Relaxed surfaces of WRe3Fe4P4 (Pmc21)

Miller indices refer to the conventional cell with roughly a = 7.5 Å, b = 6.5 Å, c = 5.7 Å. A slab's termination, or an adsorbate's site, needn't be the most stable one. Unless it was free, the lattice is the bulk crystal's, which may come from another functional.

A (101) slab (24 Fe, 24 P, 18 Re and 6 W atoms), relaxed in r2SCAN with the first 24 atoms held:
72
Lattice="6.5444 0 0 0 9.4218 0 0 0 27.4072" pbc="T T F"
P 2.435 3.912 11.918
P 4.111 8.614 11.929
Re 3.815 6.087 12.144
Re 2.729 1.384 12.15
Fe 4.475 3.472 12.492
Fe 2.091 8.165 12.515
Fe 5.35 1.02 12.638
Fe 1.194 5.712 12.623
Re 0.558 3.093 12.987
W 6.015 7.788 13.007
P 0.847 0.567 13.215
P 5.698 5.273 13.211
P 4.11 2.17 14.192
P 2.433 6.873 14.203
Re 2.729 4.346 14.418
Re 3.815 9.065 14.424
Fe 2.07 1.731 14.766
Fe 4.453 6.424 14.789
Fe 5.35 3.971 14.897
Fe 1.194 8.7 14.912
Re 5.986 1.351 15.261
W 0.529 6.047 15.281
P 0.847 3.531 15.485
P 5.698 8.247 15.489
P 4.069 2.757 7.396
P 2.449 7.465 7.424
Re 3.691 0.211 7.832
Re 2.869 4.919 7.821
Fe 1.995 2.237 8.013
Fe 4.553 6.929 8.008
Fe 5.306 4.557 8.148
Fe 1.218 9.274 8.156
W 6.076 1.788 8.497
P 0.818 4.048 8.5
Re 0.512 6.505 8.509
P 5.73 8.71 8.501
P 2.42 0.978 9.686
P 4.132 5.687 9.692
Re 3.755 3.148 9.843
Re 2.806 7.852 9.849
Fe 2.06 5.197 10.231
Fe 4.48 0.485 10.255
Fe 1.161 2.778 10.343
Fe 5.387 7.47 10.347
W 0.515 0.083 10.719
Re 5.997 4.811 10.708
P 5.675 2.313 10.937
P 0.883 7.009 10.921
P 2.414 0.426 16.488
P 4.14 5.135 16.484
Re 3.792 2.626 16.683
Re 2.749 7.341 16.691
Fe 4.451 9.395 17.049
Fe 2.121 4.666 17.068
Fe 1.195 2.238 17.187
Fe 5.343 6.975 17.174
W 6.068 4.288 17.592
Re 0.51 9.008 17.561
P 5.664 1.757 17.683
P 0.879 6.474 17.731
Re 2.787 0.946 18.905
P 2.509 3.413 18.867
Re 3.791 5.63 18.896
P 4.113 8.141 18.898
Fe 2.075 7.586 19.243
Fe 4.548 2.894 19.268
Fe 5.334 0.521 19.384
Fe 1.31 5.185 19.399
Re 6.136 7.252 19.586
W 0.402 2.528 19.65
P 0.864 9.386 20.004
P 5.719 4.759 20.053

A (221) slab (40 Fe, 40 P, 30 Re and 10 W atoms), relaxed in r2SCAN with the first 36 atoms held:
120
Lattice="9.9391 0 0 4.3092 12.4706 0 0 0 24.9578" pbc="T T F"
P 9.83 6.034 10.731
P 7.016 12.282 10.735
P 8.727 2.904 10.758
Fe 2.106 5.428 10.786
P 5.911 9.152 10.764
Fe 9.248 11.657 10.8
Fe 2.932 3.222 11.922
P 6.277 5.732 11.936
Fe 10.071 9.438 11.895
P 13.396 11.969 11.932
P 5.162 2.597 11.976
P 12.281 8.835 11.972
Re 6.756 0.62 12.228
W 3.961 6.888 12.218
Re 10.325 4.088 12.362
Fe 8.487 6.091 12.427
Re 7.518 10.321 12.368
Fe 5.686 12.36 12.423
Fe 9.309 1.561 12.528
Fe 6.512 7.79 12.542
Re 7.492 3.584 12.587
W 4.658 9.834 12.617
Re 3.923 0.804 12.748
Re 11.04 7.042 12.742
P 1.602 1.944 13.026
P 2.707 5.073 12.998
P 8.727 8.167 13.02
Fe 12.045 10.69 13.048
P 9.83 11.296 12.993
Fe 4.939 4.449 13.063
P 7.972 1.627 14.234
Fe 5.761 2.23 14.158
P 9.087 4.761 14.195
P 5.162 7.86 14.238
Fe 2.932 8.485 14.184
P 6.277 10.995 14.199
P 6.692 10.629 7.433
P 3.503 1.468 7.484
P 9.539 4.371 7.476
Fe 7.427 5.115 7.476
P 10.658 7.703 7.513
Fe 4.566 11.315 7.492
Re 1.239 2.701 7.841
W 8.35 8.907 7.785
Fe 5.698 1.716 7.962
Re 4.692 6.014 8.022
Fe 2.92 7.95 7.991
Re 11.815 12.297 8.008
Fe 3.704 3.582 8.056
Fe 10.785 9.802 8.068
P 5.928 3.832 8.178
Re 1.964 5.491 8.2
W 9.066 11.709 8.152
P 9.801 0.8 8.295
Re 8.167 2.603 8.314
P 6.965 7.028 8.317
Re 5.348 8.861 8.317
P 12.991 10.101 8.324
Fe 2.143 0.115 8.53
Fe 9.313 6.341 8.54
P 2.337 3.538 9.747
Fe 10.074 4.167 9.672
Fe 7.267 10.411 9.658
P 6.262 0.51 9.757
P 3.446 6.752 9.764
P 9.5 9.781 9.771
W 3.971 1.642 9.942
Re 11.096 7.84 9.951
Re 7.507 5.062 10.098
Re 4.707 11.3 10.091
Fe 8.508 0.814 10.199
Fe 6.485 2.588 10.238
Fe 5.709 7.078 10.19
W 4.73 4.551 10.274
Fe 3.677 8.794 10.274
Re 11.853 10.768 10.293
Re 8.223 7.967 10.433
Re 1.074 1.735 10.468
Re 6.777 5.917 14.516
W 13.923 12.186 14.53
Re 3.129 3.16 14.651
Fe 11.3 5.128 14.699
Re 10.269 9.361 14.682
Fe 8.493 11.333 14.699
Fe 2.153 0.618 14.76
Fe 9.285 6.834 14.796
Re 7.499 8.838 14.854
W 10.285 2.628 14.964
Re 3.894 6.055 15.024
Re 11.01 12.299 15.018
P 4.411 0.928 15.185
P 5.493 4.117 15.219
P 11.537 7.178 15.217
P 12.609 10.346 15.232
Fe 7.73 3.479 15.285
Fe 4.936 9.714 15.292
Fe 5.734 7.529 16.415
Fe 8.502 1.3 16.472
P 9.08 10.091 16.646
P 0.875 0.625 16.709
P 1.993 3.813 16.666
W 9.651 5.071 16.664
P 7.951 6.87 16.735
Re 6.815 11.317 16.652
Re 5.892 2.179 16.757
Re 3.102 8.403 16.767
Re 3.2 1.621 16.941
Fe 4.162 4.08 16.906
Fe 11.287 10.331 16.91
Fe 2.107 5.948 16.98
W 10.249 7.905 17.017
Fe 9.261 12.196 16.978
Re 6.611 4.951 17.122
Re 13.753 11.192 17.12
Fe 10.355 2.617 17.445
P 4.317 6.209 17.443
P 8.193 3.241 17.504
Fe 7.616 8.843 17.473
P 5.478 9.523 17.484
P 11.454 12.414 17.472

A (110) slab (24 Fe, 24 P, 18 Re and 6 W atoms), relaxed in r2SCAN:
72
Lattice="5.7284 0 0 0 9.9391 0 0 0 28.8672" pbc="T T F"
Fe 0.914 0.314 7.556
P 1.221 8.003 7.554
P 4.479 0.768 7.665
Re 5.617 3.215 7.72
Re 0.217 5.817 8.042
Fe 4.865 8.48 8.057
Fe 1.947 4.213 8.679
Re 2.944 6.73 8.679
P 1.589 2.001 8.819
P 4.048 4.477 8.812
W 2.65 9.587 9.008
Fe 3.696 2.178 9.23
W 5.59 0.323 9.875
Fe 0.778 7.739 9.877
P 4.379 7.964 10.113
P 1.3 5.53 10.207
Re 0.213 3.175 10.36
Fe 4.871 5.786 10.399
Fe 2.06 1.36 11.041
Re 3.038 3.911 11.143
P 4.18 1.615 11.347
P 1.523 9.091 11.385
Re 2.667 6.777 11.552
Fe 3.651 9.321 11.613
Fe 0.778 4.934 12.3
Re 5.518 7.493 12.398
P 1.335 2.685 12.604
P 4.373 5.157 12.566
Re 0.164 0.393 12.785
Fe 4.935 2.931 12.869
Fe 2.036 8.492 13.527
Re 3.039 1.099 13.611
P 1.514 6.28 13.838
P 4.177 8.732 13.795
W 2.682 3.956 14.032
Fe 3.642 6.516 14.091
Fe 0.778 2.102 14.776
W 5.546 4.663 14.836
P 4.378 2.339 15.029
P 1.313 9.825 15.073
Fe 4.9 0.127 15.34
Re 0.175 7.52 15.257
Fe 2.071 5.688 15.999
Re 3.028 8.225 16.082
P 1.509 3.462 16.301
P 4.199 5.933 16.263
Re 2.654 1.125 16.469
Fe 3.643 3.684 16.567
Re 5.531 1.841 17.316
Fe 0.787 9.237 17.254
P 1.316 7.003 17.52
P 4.387 9.466 17.482
Re 0.174 4.707 17.724
Fe 4.924 7.258 17.826
Fe 2.007 2.832 18.469
Re 3.077 5.443 18.507
P 4.164 3.088 18.66
P 1.515 0.654 18.754
Fe 3.642 0.88 18.99
W 2.726 8.296 18.992
Fe 0.832 6.441 19.637
W 5.514 8.971 19.859
P 4.453 6.618 20.048
P 1.183 4.141 20.055
Re 0.08 1.888 20.189
Fe 4.811 4.405 20.188
Fe 2.001 0.138 20.811
Re 3.081 2.801 20.825
Re 2.753 5.403 21.148
P 1.615 7.85 21.202
P 4.085 0.616 21.313
Fe 3.778 8.304 21.312

A (210) slab (32 Fe, 32 P, 24 Re and 8 W atoms), relaxed in r2SCAN:
96
Lattice="5.7284 0 0 0 15.0757 0 0 0 26.8981" pbc="T T F"
P 1.529 1.671 7.423
P 1.33 5.415 7.472
P 1.525 9.167 7.475
P 1.282 12.916 7.468
Fe 3.706 1.871 7.694
Fe 4.878 5.684 7.692
Fe 3.679 9.451 7.703
Fe 4.86 13.185 7.701
W 2.735 14.689 8.316
Re 0.165 3.376 8.383
Re 2.706 7.135 8.385
Re 0.156 10.878 8.394
W 5.575 0.423 8.728
Re 3.012 4.22 8.783
Re 5.553 8.008 8.812
Re 2.998 11.748 8.806
Fe 2.088 1.792 9.632
Fe 0.752 5.584 9.634
Fe 0.751 13.102 9.644
Fe 2.079 9.336 9.652
P 4.206 2.102 9.793
P 4.366 5.875 9.782
P 4.204 9.635 9.803
P 4.35 13.386 9.797
P 1.33 3.563 10.588
P 1.514 7.358 10.611
P 1.319 11.111 10.612
P 1.501 14.885 10.613
Fe 3.64 0.088 10.769
Fe 4.922 3.87 10.772
Fe 3.657 7.654 10.781
Fe 4.893 11.422 10.784
Re 0.162 1.442 11.545
W 2.677 5.208 11.554
Re 0.182 8.984 11.564
Re 2.653 12.735 11.554
Re 3.048 2.383 12.104
W 5.539 6.153 12.096
Re 3.051 9.934 12.107
Re 5.505 13.717 12.108
Fe 0.777 11.266 12.85
Fe 2.031 15.019 12.846
Fe 0.777 3.701 12.854
Fe 2.069 7.488 12.854
P 4.166 0.266 13.035
P 4.381 4.019 13.032
P 4.187 7.807 13.042
P 4.38 11.571 13.033
P 1.302 1.704 13.863
P 1.516 5.475 13.865
P 1.323 9.239 13.856
P 1.517 13.026 13.866
Fe 3.641 5.78 14.048
Fe 4.933 9.558 14.044
Fe 3.642 13.345 14.044
Fe 4.895 2.027 14.052
Re 2.641 3.329 14.79
Re 0.187 7.112 14.792
W 2.675 10.892 14.802
Re 0.183 14.663 14.794
Re 5.518 4.311 15.344
Re 3.046 8.062 15.334
W 5.541 11.838 15.344
Re 3.026 0.528 15.353
Fe 0.775 1.882 16.129
Fe 2.029 5.624 16.114
Fe 0.793 9.392 16.117
Fe 2.058 13.176 16.126
P 4.366 2.161 16.285
P 4.183 5.935 16.286
P 4.378 9.688 16.287
P 4.194 13.483 16.31
P 1.486 3.66 17.101
P 1.34 7.411 17.095
P 1.501 11.171 17.116
P 1.342 14.944 17.105
Fe 4.943 7.71 17.246
Fe 4.953 0.178 17.266
Fe 3.615 3.944 17.254
Fe 3.616 11.462 17.265
Re 0.133 5.298 18.092
Re 2.688 9.037 18.086
Re 0.148 12.826 18.115
W 2.711 1.548 18.17
Re 3.02 6.168 18.504
Re 5.57 9.911 18.513
Re 3.029 13.67 18.515
W 5.599 2.356 18.582
Fe 0.842 0.1 19.204
Fe 1.996 3.861 19.197
Fe 0.815 7.594 19.195
Fe 2.014 11.361 19.206
P 4.146 4.13 19.43
P 4.389 7.879 19.423
P 4.194 11.631 19.426
P 4.394 0.299 19.476
